Relaxed crystal structures

Ti4N (Pm-3m), relaxed in r2SCAN:
{"group": "Pm-3m", "cell": {"a": 4.158}, "sites": [["Ti", "3c", 0, 0.5, 0.5], ["Ti", "1a", 0, 0, 0], ["N", "1b", 0.5, 0.5, 0.5]]}
